Relaxed structures from a DFT study of these cases:
- a 2-atom Al cluster on Si(100)-(2×1), with one H on each dimer atom
- a single Al adatom on Si(100)-(2×1), with one H on each dimer atom
- a 3-atom Al cluster on Si(100)-(2×1), with one H on each dimer atom

They can include metastable forms and reference structures, such as a clean host or a free molecule. Learned potentials proposed many of the starting structures, and made any amorphous part.

A slab (Al2H24Si56), relaxed in rev-vdW-DF2 with the first 32 atoms held:
82
Lattice="10.8715 0 0 0 10.8715 0 0 0 28.8" pbc="T T F"
H 0.804 0.807 2.006
H 6.238 0.805 2
H 1.911 1.913 2.006
H 7.349 1.916 2
H 3.522 3.525 2.006
H 8.956 3.523 2
H 4.629 4.631 2.006
H 10.066 4.633 2
H 0.802 6.241 2
H 6.24 6.243 2.006
H 7.347 7.349 2.006
H 1.913 7.351 2
H 3.52 8.959 2
H 8.958 8.961 2.006
H 4.631 10.069 2
H 10.064 10.067 2.006
Si -0.001 0.001 2.928
Si 5.434 0.001 2.928
Si 2.716 2.719 2.928
Si 8.152 2.719 2.928
Si -0.001 5.437 2.928
Si 5.434 5.437 2.928
Si 2.716 8.155 2.928
Si 8.152 8.155 2.928
Si 4.076 1.36 4.287
Si 9.511 1.36 4.287
Si 1.358 4.078 4.287
Si 6.793 4.078 4.287
Si 4.076 6.796 4.287
Si 9.511 6.796 4.287
Si 1.358 9.514 4.287
Si 6.793 9.514 4.287
Si 8.135 0.024 5.649
Si 2.695 5.464 5.648
Si 5.454 2.699 5.653
Si 10.853 2.731 5.661
Si 8.176 5.414 5.656
Si 0.023 8.13 5.651
Si 5.41 8.176 5.652
Si 2.736 10.852 5.658
Si 4.069 4.086 6.934
Si 6.785 6.791 6.938
Si 9.512 9.508 6.933
Si 1.355 1.348 6.965
Si 6.8 1.362 7.089
Si 9.518 4.077 7.1
Si 1.363 6.797 7.097
Si 4.07 9.509 7.098
Si 2.714 2.733 8.27
Si 5.426 5.439 8.27
Si 8.141 8.16 8.251
Si 10.86 10.847 8.288
Si 5.441 -0.001 8.483
Si 8.152 2.724 8.504
Si 0.009 5.438 8.506
Si 2.718 8.146 8.519
Si 4.032 1.45 9.722
Si 9.442 6.88 9.732
Si 9.57 1.276 9.755
Si 1.445 4.028 9.793
Si 6.726 4.161 9.761
Si 4.148 6.72 9.784
Si 6.854 9.443 9.753
Si 1.323 9.588 9.811
Si 0.565 2.135 10.907
Si 2.335 0.5 11.037
Si 4.952 3.213 10.994
Si 3.246 4.925 11.024
Si 7.664 5.955 10.98
Si 5.944 7.654 10.994
Si 10.307 8.684 10.993
Si 8.62 10.387 10.999
H 0.167 2.281 12.399
H 5.335 2.805 12.39
H 2.868 5.302 12.429
H 8.06 5.571 12.38
H 5.578 8.04 12.4
H 10.582 8.196 12.397
H 8.246 10.757 12.408
Al 2.041 9.092 12.491
Al 1.206 0.604 13.284
H 1.894 1.715 14.225

A slab (Al3H24Si56, net moment 1 μB), relaxed in r2SCAN+rVV10 with the first 32 atoms held:
83
Lattice="10.8715 0 0 0 10.8715 0 0 0 28.8" pbc="T T F"
H 0.804 0.807 2.006
H 6.238 0.805 2
H 1.911 1.913 2.006
H 7.349 1.916 2
H 3.522 3.525 2.006
H 8.956 3.523 2
H 4.629 4.631 2.006
H 10.066 4.633 2
H 0.802 6.241 2
H 6.24 6.243 2.006
H 7.347 7.349 2.006
H 1.913 7.351 2
H 3.52 8.959 2
H 8.958 8.961 2.006
H 4.631 10.069 2
H 10.064 10.067 2.006
Si -0.001 0.001 2.928
Si 5.434 0.001 2.928
Si 2.716 2.719 2.928
Si 8.152 2.719 2.928
Si -0.001 5.437 2.928
Si 5.434 5.437 2.928
Si 2.716 8.155 2.928
Si 8.152 8.155 2.928
Si 4.076 1.36 4.287
Si 9.511 1.36 4.287
Si 1.358 4.078 4.287
Si 6.793 4.078 4.287
Si 4.076 6.796 4.287
Si 9.511 6.796 4.287
Si 1.358 9.514 4.287
Si 6.793 9.514 4.287
Si 8.135 0.011 5.643
Si 5.457 2.693 5.64
Si 10.861 2.736 5.643
Si 8.178 5.414 5.64
Si 2.684 5.462 5.641
Si 0.018 8.136 5.649
Si 5.41 8.188 5.642
Si 2.736 10.853 5.65
Si 1.356 1.355 6.941
Si 4.059 4.067 6.905
Si 6.804 6.812 6.906
Si 9.516 9.516 6.94
Si 6.791 1.344 7.066
Si 9.527 4.08 7.067
Si 1.352 6.797 7.09
Si 4.074 9.52 7.09
Si 5.388 5.482 8.176
Si 10.84 0.032 8.268
Si 2.736 2.703 8.255
Si 8.168 8.136 8.255
Si 8.158 2.713 8.43
Si 0.005 5.426 8.498
Si 2.702 8.17 8.484
Si 5.445 10.867 8.499
Si 6.693 4.176 9.601
Si 1.449 3.987 9.736
Si 4.142 6.728 9.713
Si 6.886 9.423 9.737
Si 1.268 9.604 9.728
Si 9.54 1.333 9.802
Si 4.029 1.436 9.765
Si 9.438 6.846 9.764
Si 3.257 4.921 10.931
Si 5.95 7.614 10.93
Si 2.22 0.503 10.963
Si 0.52 2.213 10.972
Si 4.992 3.221 10.995
Si 7.652 5.879 10.986
Si 10.37 8.654 10.964
Si 8.659 10.354 10.973
Al 7.752 3.155 11.809
H 2.876 5.316 12.322
H 5.558 7.993 12.323
H 2.58 0.115 12.359
H 0.18 2.606 12.375
H 10.757 8.293 12.359
H 8.264 10.694 12.375
Al 5.56 3.534 13.409
Al 7.295 5.348 13.406
H 4.881 2.597 14.491
H 8.206 6.082 14.474

A slab (Al3H24Si56, net moment 1 μB), relaxed in PBEsol with the first 32 atoms held:
83
Lattice="10.8715 0 0 0 10.8715 0 0 0 28.8" pbc="T T F"
H 0.804 0.807 2.006
H 6.238 0.805 2
H 1.911 1.913 2.006
H 7.349 1.916 2
H 3.522 3.525 2.006
H 8.956 3.523 2
H 4.629 4.631 2.006
H 10.066 4.633 2
H 0.802 6.241 2
H 6.24 6.243 2.006
H 7.347 7.349 2.006
H 1.913 7.351 2
H 3.52 8.959 2
H 8.958 8.961 2.006
H 4.631 10.069 2
H 10.064 10.067 2.006
Si -0.001 0.001 2.928
Si 5.434 0.001 2.928
Si 2.716 2.719 2.928
Si 8.152 2.719 2.928
Si -0.001 5.437 2.928
Si 5.434 5.437 2.928
Si 2.716 8.155 2.928
Si 8.152 8.155 2.928
Si 4.076 1.36 4.287
Si 9.511 1.36 4.287
Si 1.358 4.078 4.287
Si 6.793 4.078 4.287
Si 4.076 6.796 4.287
Si 9.511 6.796 4.287
Si 1.358 9.514 4.287
Si 6.793 9.514 4.287
Si 8.135 0.01 5.638
Si 5.458 2.692 5.637
Si 10.861 2.737 5.639
Si 8.179 5.413 5.636
Si 2.682 5.465 5.637
Si 0.019 8.136 5.647
Si 5.407 8.19 5.637
Si 2.735 10.852 5.648
Si 1.353 1.355 6.935
Si 4.054 4.064 6.895
Si 6.807 6.816 6.896
Si 9.517 9.518 6.935
Si 6.787 1.338 7.058
Si 9.533 4.084 7.058
Si 1.355 6.801 7.085
Si 4.071 9.517 7.085
Si 2.735 2.702 8.247
Si 5.379 5.492 8.156
Si 8.17 8.137 8.246
Si 10.833 0.038 8.265
Si 8.16 2.711 8.406
Si 0.014 5.428 8.488
Si 2.702 8.17 8.483
Si 5.443 10.858 8.489
Si 6.693 4.176 9.56
Si 4.024 1.428 9.745
Si 1.455 3.99 9.728
Si 4.144 6.726 9.709
Si 9.446 6.85 9.743
Si 6.883 9.417 9.728
Si 1.264 9.609 9.717
Si 9.528 1.345 9.792
Si 2.209 0.513 10.944
Si 3.283 4.9 10.915
Si 7.669 5.861 10.95
Si 5.973 7.588 10.914
Si 10.36 8.665 10.945
Si 0.512 2.219 10.951
Si 5.01 3.205 10.957
Si 8.654 10.361 10.951
Al 7.786 3.112 11.727
H 2.917 5.284 12.326
H 5.59 7.952 12.327
H 2.567 0.132 12.355
H 0.159 2.611 12.365
H 10.74 8.305 12.355
H 8.261 10.713 12.365
Al 5.593 3.504 13.356
Al 7.334 5.309 13.352
H 8.263 6.019 14.443
H 4.925 2.557 14.456

A slab (Al3H24Si56, net moment 1 μB), relaxed in rev-vdW-DF2 with the first 32 atoms held:
83
Lattice="10.8715 0 0 0 10.8715 0 0 0 28.8" pbc="T T F"
H 0.804 0.807 2.006
H 6.238 0.805 2
H 1.911 1.913 2.006
H 7.349 1.916 2
H 3.522 3.525 2.006
H 8.956 3.523 2
H 4.629 4.631 2.006
H 10.066 4.633 2
H 0.802 6.241 2
H 6.24 6.243 2.006
H 7.347 7.349 2.006
H 1.913 7.351 2
H 3.52 8.959 2
H 8.958 8.961 2.006
H 4.631 10.069 2
H 10.064 10.067 2.006
Si -0.001 0.001 2.928
Si 5.434 0.001 2.928
Si 2.716 2.719 2.928
Si 8.152 2.719 2.928
Si -0.001 5.437 2.928
Si 5.434 5.437 2.928
Si 2.716 8.155 2.928
Si 8.152 8.155 2.928
Si 4.076 1.36 4.287
Si 9.511 1.36 4.287
Si 1.358 4.078 4.287
Si 6.793 4.078 4.287
Si 4.076 6.796 4.287
Si 9.511 6.796 4.287
Si 1.358 9.514 4.287
Si 6.793 9.514 4.287
Si 8.135 0.011 5.653
Si 5.456 2.695 5.65
Si 10.861 2.736 5.653
Si 8.176 5.415 5.65
Si 2.685 5.461 5.652
Si 0.018 8.136 5.659
Si 5.41 8.187 5.652
Si 2.736 10.854 5.659
Si 4.059 4.067 6.927
Si 6.804 6.812 6.928
Si 1.357 1.356 6.96
Si 9.516 9.515 6.96
Si 6.791 1.345 7.083
Si 9.526 4.081 7.083
Si 1.35 6.797 7.106
Si 4.074 9.521 7.106
Si 5.39 5.481 8.21
Si 10.842 0.03 8.295
Si 2.736 2.703 8.285
Si 8.169 8.136 8.285
Si 8.155 2.716 8.457
Si 0.002 5.426 8.523
Si 2.701 8.17 8.507
Si 5.446 10.87 8.523
Si 6.695 4.176 9.652
Si 4.138 6.733 9.749
Si 9.542 1.331 9.832
Si 4.032 1.437 9.803
Si 1.446 3.99 9.771
Si 9.436 6.842 9.802
Si 6.883 9.427 9.771
Si 1.271 9.602 9.764
Si 2.226 0.498 11.009
Si 0.519 2.213 11.015
Si 3.251 4.927 10.976
Si 7.652 5.88 11.046
Si 5.945 7.621 10.975
Si 10.374 8.648 11.009
Si 8.659 10.355 11.016
Si 4.992 3.22 11.05
Al 7.805 3.093 11.855
H 2.588 0.105 12.414
H 0.166 2.613 12.424
H 2.862 5.328 12.374
H 5.545 8.009 12.374
H 10.767 8.285 12.415
H 8.258 10.708 12.424
Al 5.579 3.511 13.467
Al 7.333 5.319 13.468
H 8.281 6.021 14.542
H 4.913 2.549 14.551
